Relaxed surfaces of Y2Ni2In (Cmmm)

Miller indices refer to the conventional cell with roughly a = 3.9 Å, b = 14.1 Å, c = 3.6 Å. A slab's termination, or an adsorbate's site, needn't be the most stable one. Unless it was free, the lattice is the bulk crystal's, which may come from another functional.

A (010) slab (1 In, 2 Ni and 2 Y atoms), relaxed in RPBE with the first 3 atoms held:
5
Lattice="3.7469 0 0 0 3.9486 0 0 0 20.5253" pbc="T T F"
Y 0 0 6.496
Ni 1.873 1.974 7.328
Ni 1.873 0 8.739
Y 0 1.974 9.681
In 1.873 0 11.597

A (010) slab with N added as an adsorbate (2 In, 1 N, 4 Ni and 4 Y atoms), relaxed in RPBE with the first 4 atoms held:
11
Lattice="3.7469 3.9486 0 -3.7469 3.9486 0 0 0 20.5253" pbc="T T F"
In -1.873 3.949 6.455
In 1.873 3.949 6.455
Y 0 1.974 8.392
Y 0 5.923 8.392
Ni -1.873 3.881 9.276
Ni 1.873 3.977 9.291
Ni 1.873 2.012 10.543
Ni 1.873 5.831 10.688
Y -3.623 3.912 11.722
Y -0.124 3.912 11.722
N -1.873 5.186 12.223

A (010) slab with N added as an adsorbate (2 In, 1 N, 4 Ni and 4 Y atoms), relaxed in RPBE with the first 4 atoms held:
11
Lattice="3.7469 3.9486 0 -3.7469 3.9486 0 0 0 20.5253" pbc="T T F"
In -1.873 3.949 6.455
In 1.873 3.949 6.455
Y 0 1.974 8.392
Y 0 5.923 8.392
Ni -1.873 3.949 9.207
Ni 1.873 3.949 9.207
Ni -1.832 1.974 10.647
Ni 1.832 1.974 10.647
N 0 5.923 10.854
Y 0 0.085 11.581
Y 0 3.863 11.581
